Relaxed structures from a DFT study of these cases:
- an O vacancy near the interface of amorphous HfO2 on amorphous InGa3Zn2O8
- an O vacancy with added F near the interface of amorphous HfO2 on amorphous InGa3Zn2O8

They can include metastable forms and reference structures, such as a clean host or a free molecule. Learned potentials proposed many of the starting structures, and made any amorphous part.

A periodic cell (FGa30Hf40In10O159Zn20, net moment 1 μB), relaxed in r2SCAN:
260
Lattice="11 0 0 0 11 0 0 0 25.96" pbc="T T T"
O 6.283 8.343 0.028
Ga 0.88 4.864 0.15
O 0.675 1.381 0.434
Ga 1.799 9.355 0.565
O 4.512 5.723 0.718
O 4.317 10.977 0.653
O 0.445 8.117 0.842
O 10.267 5.845 0.942
O 3.436 8.448 0.896
Zn 4.799 1.879 0.981
In 9.89 2.535 1.233
O 7.705 10.095 1.207
O 1.83 5.521 1.641
O 7.176 5.816 1.687
Zn 7.028 7.907 1.802
In 9.774 9.808 1.802
Zn 7.278 0.837 1.857
O 1.056 10.38 1.94
O 6.316 2.578 2.068
Zn 5.727 4.546 2.101
Ga 4.499 9.768 2.099
Ga 1.47 1.283 2.174
O 3.21 2.035 2.192
Ga 0.519 6.779 2.251
O 8.937 7.815 2.316
O 9.324 0.894 2.434
O 0.649 3.058 2.46
Ga 8.884 5.637 2.54
In 3.475 6.755 2.46
O 8.911 3.756 2.602
Zn 2.647 3.846 2.73
O 5.236 8.075 2.849
O 5.763 0.032 3.028
O 1.725 7.859 3.123
O 4.263 4.902 3.373
O 3.336 10.164 3.474
O 10.585 5.846 3.558
Zn 4.065 0.992 3.748
Zn 7.589 2.848 3.664
Ga 1.497 9.654 3.732
O 10.297 9.646 3.942
Ga 0.187 4.13 3.953
O 1.18 0.756 4.071
O 8.152 6.066 4.281
In 10.09 0.796 4.513
In 9.049 7.964 4.497
Ga 6.739 10.636 4.525
O 1.924 4.351 4.574
Ga 5.427 7.872 4.725
O 7.084 8.87 4.719
O 8.017 0.987 4.932
O 3.487 6.928 4.86
O 10.244 2.987 5.043
O 6.567 3.57 5.067
Ga 3.515 5.078 5.187
O 3.668 1.995 5.271
Ga 7.207 5.187 5.549
O 1.608 9.307 5.587
O 5.868 6.414 5.725
O 5.867 0.257 6.011
In 1.903 1.239 6.043
Ga 2.762 8.033 6.139
Zn 5.059 2.895 6.19
O 4.576 8.693 6.362
O 9.737 7.908 6.456
O 10.819 0.329 6.555
Zn 0.016 9.319 6.702
Ga 7.473 1.124 6.789
Ga 10.44 3.402 6.824
O 4.084 4.53 6.863
Ga 4.745 10.375 7.146
O 1.06 2.669 7.323
O 7.935 5.189 7.267
O 10.536 5.16 7.285
O 3.032 0.009 7.408
Zn 5.667 7.227 7.425
O 6.318 2.34 7.58
O 9.09 2.309 7.581
Ga 9.123 6.617 7.62
O 2.042 7.436 7.72
O 8.323 10.754 7.79
Ga 9.943 0.621 8.228
O 7.412 7.644 8.24
Zn 0.938 5.88 8.274
O 5.787 10.409 8.644
In 7.695 3.616 8.683
O 0.386 9.837 8.671
Ga 4.211 4.662 8.798
O 4.556 6.65 8.898
Ga 7.456 9.419 8.865
Ga 2.199 10.337 8.916
Zn 1.768 2.657 9.032
Zn 5.472 1.533 9.185
O 3.774 2.859 9.156
O 10.21 6.908 9.213
Ga 2.862 7.391 9.458
O 6.016 4.613 9.629
O 2.373 5.465 9.606
O 3.473 9.179 9.581
O 1.957 0.776 9.991
Ga 10.721 8.692 10.018
O 9.918 1.02 10.064
O 7.185 2.044 10.084
O 8.95 9.34 10.142
In 6.338 6.642 10.198
O 8.874 4.161 10.455
O 6.432 8.826 10.499
O 1.347 7.85 10.605
Ga 9.566 5.876 10.676
Ga 4.878 9.893 10.678
O 4.866 0.715 10.809
O 1.132 3.145 10.774
Ga 8.302 0.92 11.014
Zn 0.496 0.456 11.165
In 3.33 2 11.207
O 8.162 6.86 11.204
Ga 1.848 4.812 11.411
Zn 7.203 3.468 11.539
O 3.546 4.03 11.693
O 10.985 5.336 11.693
Ga 7.959 8.799 11.697
O 5.082 6.694 11.875
O 0.092 9.615 11.865
In 10.258 3.139 11.998
O 7.692 10.675 12.221
O 4.511 9.375 12.393
O 8.332 2.098 12.507
Ga 4.743 5.069 12.519
Ga 1.144 8.056 12.495
O 10.98 1.304 12.85
O 2.113 6.34 12.825
O 2.819 0.952 12.935
O 6.242 4.129 12.987
Zn 5.689 8.069 13.191
O 1.302 3.749 13.34
O 10.595 7.425 13.414
O 7.589 8.25 13.394
Zn 10.354 10.401 13.465
Zn 3.451 10.229 13.632
O 9.714 4.191 13.804
Hf 0.244 5.53 13.861
Hf 7.413 0.808 14.073
Hf 1.575 1.974 14.086
O 2.112 8.626 14.069
O 4.288 5.24 14.368
Zn 8.928 7.47 14.527
O 5.732 2.02 14.695
Hf 3.176 6.921 14.699
O 8.903 10.668 14.737
Hf 5.715 4.009 15.037
O 4.915 7.94 14.973
O 0.491 10.738 15.061
O 8.48 2.135 15.33
O 6.109 10.609 15.268
O 1.656 5.673 15.36
O 3.062 2.472 15.487
O 3.282 10.588 15.532
O 7.305 5.059 15.599
O 10.062 5.957 15.61
O 0.448 2.137 15.773
Hf 9.113 4.095 15.786
Hf 9.94 0.833 16.095
Hf 4.599 0.984 16.093
Hf 1.565 9.448 16.142
O 7.947 7.878 16.151
Hf 6.162 8.852 16.41
O 2.701 7.659 16.605
O 10.991 8.102 16.71
O 5.396 3.934 17.034
O 10.952 4.102 17.023
Hf 1.836 2.98 17.14
Hf 0.677 6.199 17.064
O 10.092 10.373 17.502
O 5.934 1.194 17.604
O 5.479 7.168 17.552
O 8.44 4.257 17.714
Hf 9.128 8.482 17.73
Hf 6.842 5.605 17.796
O 3.482 1.85 17.878
O 9.518 1.821 17.875
O 4.933 9.694 17.923
O 7.48 9.684 17.896
O 2.13 10.088 17.899
O 2.174 4.811 18.007
Hf 3.687 8.06 18.426
O 1.036 1.798 18.58
O 8.237 6.829 18.671
Hf 5.258 2.824 18.79
Hf 10.067 3.632 18.872
O 10.757 5.747 18.896
O 1.656 7.501 18.987
Hf 10.049 0.406 19.246
Hf 6.384 10.915 19.192
Hf 2.649 0.49 19.305
O 6.088 4.73 19.427
O 10.132 8.421 19.536
O 3.832 6.421 19.653
O 6.898 2.071 19.782
Hf 1.776 5.604 19.91
O 4.601 0.92 19.991
O 3.247 9.403 20.094
O 8.338 10.789 20.108
O 8.865 4.522 20.245
O 0.751 10.778 20.178
O 0.716 3.893 20.341
O 9.829 2.076 20.449
O 4.144 3.432 20.407
Hf 9.463 6.496 20.428
Hf 0.97 8.759 20.494
O 6.115 9.723 20.906
O 2.333 1.575 21.148
Hf 7.615 3.263 21.219
Hf 4.725 5.305 21.163
O 0.402 6.788 21.265
O 8.035 7.659 21.299
Hf 0.526 2.275 21.523
O 2.65 5.588 21.74
Hf 8.067 9.603 21.773
Hf 4.362 9.038 21.866
O 10.232 9.446 21.915
Hf 4.169 1.994 21.974
O 6.625 4.883 21.967
O 5.264 7.162 21.997
O 2.273 8.444 22.155
O 6.204 2.152 22.474
O 9.128 5.7 22.471
O 4.264 10.961 22.542
O 8.687 2.79 22.885
O 4.223 3.952 22.882
Hf 7.215 6.643 22.926
O 0.458 3.449 23.13
Hf 1.62 6.763 23.061
O 0.39 0.916 23.244
O 7.108 8.677 23.436
O 8.614 10.735 23.462
Hf 10.615 10.129 23.708
Hf 9.648 4.343 23.842
O 3.149 1.699 24.008
O 0.332 8.206 23.974
O 4.276 8.925 24.03
Hf 7.056 2.206 24.293
O 5.773 5.946 24.443
O 3.086 6.351 24.4
O 0.29 5.783 24.487
Hf 3.901 10.855 24.573
O 6.159 0.353 24.738
Hf 1.261 2.156 24.669
O 8.434 6.618 24.727
Hf 4.134 4.468 24.766
O 7.989 3.923 24.985
O 1.932 10.315 24.972
Hf 7.457 9.852 25.095
O 5.417 2.981 25.354
O 2.319 3.816 25.441
Hf 10.168 7.341 25.381
Hf 4.61 7.432 25.357
O 9.547 9.391 25.449
O 10.658 3.503 25.533
F 8.432 1.399 25.732
Zn 7.191 5.467 25.787

A periodic cell (FGa30Hf40In10O159Zn20, charge +1), relaxed in r2SCAN:
260
Lattice="11 0 0 0 11 0 0 0 25.96" pbc="T T T"
O 6.254 8.371 0.05
Ga 0.886 4.872 0.138
O 0.674 1.386 0.448
Ga 1.792 9.366 0.567
O 4.511 5.734 0.74
O 4.324 10.983 0.665
O 10.265 5.855 0.944
O 0.417 8.147 0.867
O 3.423 8.454 0.909
Zn 4.798 1.885 0.975
In 9.902 2.54 1.234
O 7.715 10.098 1.218
O 1.825 5.526 1.641
O 7.179 5.816 1.685
Zn 7.277 0.842 1.845
Zn 7.027 7.908 1.794
In 9.778 9.808 1.798
O 1.061 10.389 1.956
O 6.316 2.581 2.076
Zn 5.711 4.561 2.072
Ga 4.5 9.767 2.099
Ga 1.475 1.287 2.18
O 3.214 2.038 2.202
Ga 0.516 6.782 2.251
O 8.928 7.814 2.33
O 9.328 0.901 2.442
O 0.654 3.057 2.473
Ga 8.886 5.643 2.536
In 3.472 6.758 2.46
O 8.92 3.76 2.603
Zn 2.641 3.852 2.726
O 5.234 8.077 2.858
O 5.77 0.034 3.033
O 1.723 7.856 3.133
O 4.262 4.897 3.377
O 3.345 10.165 3.483
Zn 7.577 2.879 3.648
O 10.584 5.848 3.562
Zn 4.072 0.995 3.748
Ga 1.507 9.653 3.732
O 10.283 9.65 3.946
Ga 0.185 4.134 3.956
O 1.179 0.756 4.083
O 8.153 6.06 4.285
In 10.09 0.798 4.508
In 9.046 7.96 4.496
Ga 6.74 10.632 4.526
O 1.921 4.353 4.581
Ga 5.428 7.868 4.727
O 7.084 8.869 4.728
O 8.024 0.968 4.941
O 3.492 6.927 4.861
O 10.248 2.983 5.045
O 6.581 3.559 5.084
Ga 3.514 5.077 5.183
O 3.667 1.988 5.277
Ga 7.209 5.184 5.554
O 1.608 9.306 5.586
O 5.872 6.412 5.727
O 5.862 0.259 6.006
In 1.903 1.232 6.043
Ga 2.763 8.032 6.135
Zn 5.057 2.889 6.195
O 9.742 7.898 6.449
O 4.577 8.691 6.358
O 10.816 0.321 6.55
Zn 0.018 9.309 6.699
Ga 7.47 1.118 6.787
Ga 10.44 3.396 6.825
O 4.088 4.529 6.855
Ga 4.746 10.373 7.144
O 1.052 2.646 7.326
O 10.542 5.149 7.29
O 7.947 5.182 7.267
O 3.03 0 7.4
Zn 5.669 7.223 7.426
O 6.32 2.334 7.58
O 9.087 2.303 7.573
Ga 9.123 6.615 7.621
O 2.042 7.431 7.712
O 8.324 10.745 7.778
Ga 9.94 0.614 8.217
O 7.418 7.642 8.226
Zn 0.935 5.879 8.284
O 5.793 10.406 8.633
In 7.696 3.61 8.685
O 0.39 9.828 8.661
Ga 4.21 4.664 8.794
O 4.555 6.652 8.893
Ga 7.457 9.413 8.86
Ga 2.2 10.332 8.914
Zn 1.776 2.661 9.029
O 3.777 2.861 9.145
Zn 5.473 1.54 9.188
O 10.211 6.904 9.208
Ga 2.862 7.388 9.453
O 6.016 4.619 9.6
O 2.377 5.462 9.599
O 3.476 9.176 9.568
O 1.954 0.776 9.976
O 9.921 1.008 10.044
Ga 10.723 8.694 10.02
O 7.187 2.045 10.085
O 8.95 9.334 10.13
In 6.332 6.637 10.202
O 8.874 4.162 10.442
O 6.433 8.823 10.486
O 1.349 7.845 10.596
Ga 9.567 5.873 10.677
Ga 4.878 9.889 10.677
O 4.85 0.711 10.792
O 1.141 3.143 10.767
Ga 8.314 0.924 11.011
Zn 0.499 0.453 11.155
In 3.321 1.998 11.211
O 8.161 6.86 11.189
Ga 1.854 4.808 11.418
Zn 7.223 3.467 11.55
O 3.554 4.028 11.682
O 10.985 5.327 11.688
Ga 7.959 8.802 11.691
O 5.077 6.69 11.871
O 0.091 9.607 11.853
In 10.272 3.143 12.013
O 7.694 10.676 12.209
O 4.519 9.371 12.388
O 8.351 2.099 12.499
Ga 4.743 5.065 12.526
Ga 1.146 8.045 12.492
O 10.979 1.294 12.83
O 2.115 6.328 12.818
O 2.811 0.937 12.926
O 6.251 4.136 12.981
Zn 5.693 8.063 13.192
O 1.294 3.731 13.331
O 10.595 7.415 13.402
O 7.596 8.244 13.384
Zn 10.366 10.4 13.462
Zn 3.456 10.22 13.631
O 9.711 4.195 13.807
Hf 0.249 5.525 13.867
Hf 7.415 0.804 14.076
Hf 1.567 1.95 14.093
O 2.112 8.619 14.061
O 4.297 5.237 14.371
Zn 8.929 7.458 14.527
O 5.73 2.023 14.694
Hf 3.182 6.921 14.704
O 8.916 10.669 14.728
Hf 5.735 4.013 15.04
O 4.92 7.939 14.97
O 0.521 10.774 15.048
O 8.471 2.134 15.329
O 6.119 10.611 15.262
O 1.662 5.669 15.361
O 3.045 2.451 15.485
O 3.295 10.575 15.529
O 7.324 5.059 15.603
O 10.071 5.954 15.612
O 0.418 2.173 15.762
Hf 9.129 4.087 15.8
Hf 9.941 0.841 16.094
Hf 4.6 0.983 16.093
Hf 1.567 9.455 16.144
O 7.952 7.876 16.15
Hf 6.169 8.854 16.41
O 2.704 7.665 16.602
O 10.996 8.106 16.703
O 5.402 3.946 17.032
O 10.959 4.114 17.041
Hf 1.835 2.987 17.138
Hf 0.686 6.204 17.069
O 10.113 10.377 17.492
O 5.939 1.203 17.599
O 5.486 7.176 17.553
O 8.448 4.264 17.725
Hf 9.135 8.487 17.727
Hf 6.852 5.613 17.798
O 9.52 1.828 17.872
O 3.488 1.858 17.876
O 4.94 9.703 17.919
O 7.492 9.695 17.886
O 2.138 10.088 17.898
O 2.182 4.816 18.011
Hf 3.692 8.068 18.426
O 1.042 1.799 18.573
O 8.244 6.838 18.678
Hf 5.262 2.832 18.787
Hf 10.072 3.64 18.884
O 10.765 5.756 18.907
O 1.662 7.506 18.988
Hf 10.052 0.41 19.241
Hf 6.389 10.922 19.184
Hf 2.657 0.495 19.3
O 6.102 4.734 19.433
O 10.137 8.431 19.536
O 3.84 6.429 19.653
O 6.901 2.08 19.783
Hf 1.782 5.609 19.912
O 4.608 0.927 19.989
O 3.254 9.41 20.095
O 8.341 10.795 20.105
O 0.755 10.787 20.178
O 0.728 3.893 20.346
O 8.88 4.533 20.269
O 9.843 2.078 20.444
O 4.152 3.439 20.409
Hf 9.467 6.51 20.435
Hf 0.975 8.768 20.492
O 6.116 9.728 20.895
O 2.345 1.571 21.147
Hf 7.607 3.279 21.217
Hf 4.73 5.315 21.161
O 0.404 6.798 21.273
O 8.039 7.671 21.312
Hf 0.539 2.268 21.517
O 2.657 5.602 21.744
Hf 8.062 9.618 21.772
Hf 4.369 9.047 21.865
O 10.228 9.453 21.918
Hf 4.178 1.997 21.969
O 6.626 4.898 21.977
O 5.263 7.17 22.004
O 2.276 8.457 22.156
O 6.208 2.164 22.485
O 9.125 5.721 22.509
O 4.282 10.967 22.551
O 8.692 2.784 22.876
O 4.224 3.955 22.883
Hf 7.209 6.662 22.935
O 0.48 3.441 23.131
Hf 1.623 6.778 23.06
O 0.398 0.918 23.248
O 7.071 8.706 23.428
O 8.612 10.743 23.471
Hf 10.613 10.138 23.707
Hf 9.672 4.323 23.818
O 3.162 1.705 24.017
O 0.343 8.222 23.99
O 4.261 8.929 24.038
Hf 7.064 2.222 24.296
O 3.076 6.35 24.417
O 0.285 5.792 24.488
O 5.765 5.957 24.458
Hf 3.915 10.862 24.578
Hf 1.273 2.148 24.674
O 6.173 0.368 24.762
Hf 4.132 4.473 24.759
O 8.396 6.722 24.757
O 8.002 3.954 24.963
O 1.94 10.341 24.99
Hf 7.459 9.849 25.094
O 5.427 3 25.371
Hf 4.598 7.439 25.359
Hf 10.166 7.352 25.38
O 10.664 3.506 25.534
O 2.325 3.814 25.451
O 9.553 9.415 25.462
F 8.429 1.44 25.77
Zn 7.207 5.489 25.778

A periodic cell (FGa30Hf40In10O159Zn20, charge +1), relaxed in r2SCAN:
260
Lattice="11 0 0 0 11 0 0 0 25.96" pbc="T T T"
O 5.184 3.459 0.058
O 6.184 8.494 0.21
Ga 1.687 9.447 0.582
O 1.024 1.664 0.679
O 8.085 10.674 0.722
O 4.342 10.987 0.672
O 4.374 5.938 0.814
O 0.099 8.431 0.853
O 3.304 8.528 0.885
Zn 4.78 1.863 1.066
O 9.903 6.157 1.073
In 10.206 2.587 1.444
O 1.589 5.791 1.399
O 7.108 5.617 1.583
Zn 7.266 0.909 1.824
Zn 6.857 7.581 1.832
Zn 5.491 4.468 1.932
In 9.752 9.915 1.879
O 1.124 10.463 2.038
Ga 4.466 9.691 2.074
Ga 0.31 6.894 2.179
O 6.298 2.463 2.283
Ga 1.654 1.298 2.362
O 8.572 8.232 2.432
O 9.445 0.959 2.539
O 3.401 1.883 2.479
Ga 8.789 5.507 2.524
In 3.28 6.693 2.472
O 8.938 3.687 2.642
O 0.87 3.132 2.758
O 5.15 7.981 2.857
O 5.915 10.809 2.971
O 1.586 7.876 3.085
O 4.224 4.901 3.459
Zn 2.938 3.378 3.612
O 10.511 5.905 3.586
O 3.409 10.048 3.575
Zn 7.59 2.836 3.704
Ga 1.496 9.642 3.779
Zn 4.27 0.775 3.938
O 10.32 9.666 4.026
Ga 0.307 4.3 4.096
O 1.238 0.734 4.198
O 8.01 6.093 4.184
In 8.995 7.965 4.482
Ga 6.806 10.524 4.538
In 10.14 0.849 4.573
Ga 5.328 7.865 4.719
O 3.423 7.061 4.842
O 1.963 4.541 4.912
O 8.047 0.892 4.971
O 7.003 8.781 4.952
O 10.298 3.059 5.08
O 3.63 2.078 5.218
O 6.62 3.518 5.159
Ga 3.668 5.284 5.325
Ga 7.162 5.195 5.518
O 1.596 9.341 5.646
O 5.701 6.315 5.689
O 5.77 0.282 5.891
In 1.92 1.217 6.125
Zn 5.043 2.911 6.221
Ga 2.741 8.085 6.21
O 9.727 7.872 6.427
O 4.568 8.662 6.439
O 10.819 0.339 6.6
Zn 10.955 9.322 6.687
Ga 7.445 1.109 6.768
Ga 10.453 3.401 6.862
O 4.123 4.524 6.951
Ga 4.781 10.361 7.135
O 7.912 5.215 7.228
O 3.077 0.014 7.426
O 1.056 2.64 7.375
O 10.519 5.14 7.372
Zn 5.692 7.196 7.413
O 6.298 2.296 7.581
O 9.069 2.314 7.565
Ga 9.127 6.612 7.628
O 2.07 7.385 7.752
O 8.32 10.741 7.753
Ga 9.909 0.644 8.222
O 7.418 7.634 8.225
Zn 0.955 5.856 8.316
O 5.836 10.429 8.602
In 7.686 3.616 8.651
O 0.428 9.787 8.656
Ga 4.225 4.644 8.866
O 4.59 6.635 8.916
Ga 7.471 9.408 8.852
Ga 2.22 10.304 8.92
Zn 1.807 2.642 9.059
Zn 5.488 1.502 9.205
O 3.805 2.826 9.184
O 10.223 6.919 9.216
Ga 2.898 7.364 9.484
O 2.41 5.431 9.631
O 3.513 9.16 9.564
O 6.043 4.595 9.65
O 1.984 0.747 9.984
O 9.929 1.003 10.04
Ga 10.746 8.681 10.016
O 7.209 2.033 10.056
O 8.965 9.334 10.115
In 6.351 6.634 10.212
O 8.887 4.162 10.407
O 6.446 8.823 10.479
O 1.383 7.829 10.605
Ga 9.586 5.866 10.671
Ga 4.886 9.861 10.704
O 4.896 0.679 10.828
O 1.147 3.114 10.778
Ga 8.319 0.919 11.007
Zn 0.512 0.433 11.138
In 3.353 1.958 11.231
O 8.181 6.857 11.184
Ga 1.872 4.762 11.446
Zn 7.219 3.47 11.504
O 3.583 3.99 11.699
O 0.003 5.315 11.677
Ga 7.982 8.796 11.681
O 0.105 9.584 11.846
O 5.084 6.673 11.873
In 10.262 3.138 11.989
O 7.718 10.662 12.201
O 4.518 9.324 12.399
O 8.337 2.101 12.482
Ga 4.761 5.048 12.534
Ga 1.166 8.019 12.491
O 10.949 1.275 12.793
O 2.143 6.299 12.825
O 2.783 0.879 12.909
O 6.299 4.154 12.966
Zn 5.72 8.037 13.195
O 1.306 3.709 13.306
O 10.614 7.389 13.394
O 7.618 8.229 13.375
Zn 10.383 10.383 13.45
Zn 3.446 10.18 13.626
O 9.725 4.189 13.786
Hf 0.276 5.502 13.862
Hf 7.427 0.781 14.062
Hf 1.528 1.906 14.061
O 2.116 8.587 14.067
O 4.345 5.21 14.386
Zn 8.946 7.409 14.507
O 5.736 2.014 14.652
Hf 3.208 6.89 14.705
O 8.944 10.648 14.711
Hf 5.821 4.003 15.015
O 4.948 7.905 14.97
O 0.588 10.823 15.022
O 6.136 10.583 15.228
O 8.46 2.11 15.313
O 3.013 2.381 15.436
O 1.706 5.618 15.362
O 3.331 10.513 15.525
O 7.405 5.035 15.603
O 10.121 5.92 15.606
O 0.333 2.255 15.684
Hf 9.217 4.027 15.796
Hf 4.6 0.964 16.033
Hf 9.958 0.83 16.072
O 7.983 7.846 16.13
Hf 1.576 9.45 16.141
Hf 6.201 8.826 16.392
O 2.727 7.642 16.599
O 0.029 8.079 16.68
O 5.448 3.954 17.014
Hf 1.859 3.007 17.076
O 0.019 4.122 17.052
Hf 0.74 6.196 17.068
O 10.192 10.344 17.437
O 5.921 1.157 17.537
O 5.538 7.127 17.548
O 8.52 4.225 17.707
Hf 9.173 8.467 17.694
O 9.54 1.782 17.844
O 3.51 1.876 17.824
Hf 6.931 5.568 17.772
O 7.542 9.695 17.841
O 4.985 9.639 17.916
O 2.167 10.083 17.88
O 2.235 4.801 18.015
Hf 3.749 8.015 18.416
O 1.078 1.815 18.48
O 8.309 6.818 18.644
Hf 5.267 2.799 18.73
Hf 10.159 3.593 18.873
O 10.829 5.755 18.91
O 1.712 7.484 18.97
Hf 6.392 10.901 19.142
Hf 10.049 0.336 19.216
Hf 2.66 0.522 19.252
O 6.266 4.634 19.446
O 10.169 8.468 19.527
O 6.93 2.035 19.651
O 3.877 6.372 19.659
O 4.612 0.907 19.932
Hf 1.802 5.579 19.917
O 3.27 9.365 20.076
O 0.779 10.768 20.135
O 8.329 10.759 20.084
O 8.96 4.527 20.215
O 9.945 2.015 20.347
O 4.237 3.445 20.404
O 0.76 3.889 20.366
Hf 9.507 6.51 20.427
Hf 1.05 8.763 20.443
O 6.095 9.706 20.857
Hf 7.505 3.411 20.986
O 2.37 1.63 21.056
Hf 4.683 5.32 21.231
O 0.44 6.835 21.265
O 8.007 7.622 21.264
Hf 0.532 2.227 21.536
Hf 8.033 9.569 21.727
O 2.655 5.588 21.788
Hf 4.365 9.053 21.868
Hf 4.16 1.983 21.953
O 6.589 4.912 22
O 5.225 7.166 22.038
O 10.116 9.462 21.996
O 2.281 8.485 22.157
O 6.254 2.111 22.274
O 9.168 5.723 22.432
O 4.28 10.974 22.54
O 8.764 2.871 22.554
O 4.286 3.883 22.922
Hf 7.221 6.61 22.934
O 0.586 0.759 23.006
Hf 1.599 6.834 23.079
O 0.356 3.309 23.226
O 7.06 8.639 23.391
O 8.369 10.974 23.36
Hf 7.449 1.768 23.765
Hf 9.594 4.296 23.825
Hf 10.621 10.146 23.759
O 3.129 1.702 23.985
O 0.448 8.279 24.114
O 4.254 8.981 24.073
O 0.223 5.794 24.442
O 3.045 6.384 24.434
O 5.752 5.974 24.525
Hf 3.889 10.91 24.591
O 6.083 0.477 24.681
Hf 1.189 1.956 24.689
O 8.419 6.169 24.706
Hf 4.051 4.503 24.764
O 7.982 3.381 24.898
O 9.195 9.091 24.99
O 1.839 10.527 25.042
F 10.228 0.825 25.09
Hf 7.259 9.819 25.058
O 2.259 3.762 25.258
Hf 10.026 7.297 25.317
Hf 4.568 7.449 25.4
O 10.578 3.627 25.665
Zn 7.094 4.937 25.708
Ga 0.976 4.851 25.949
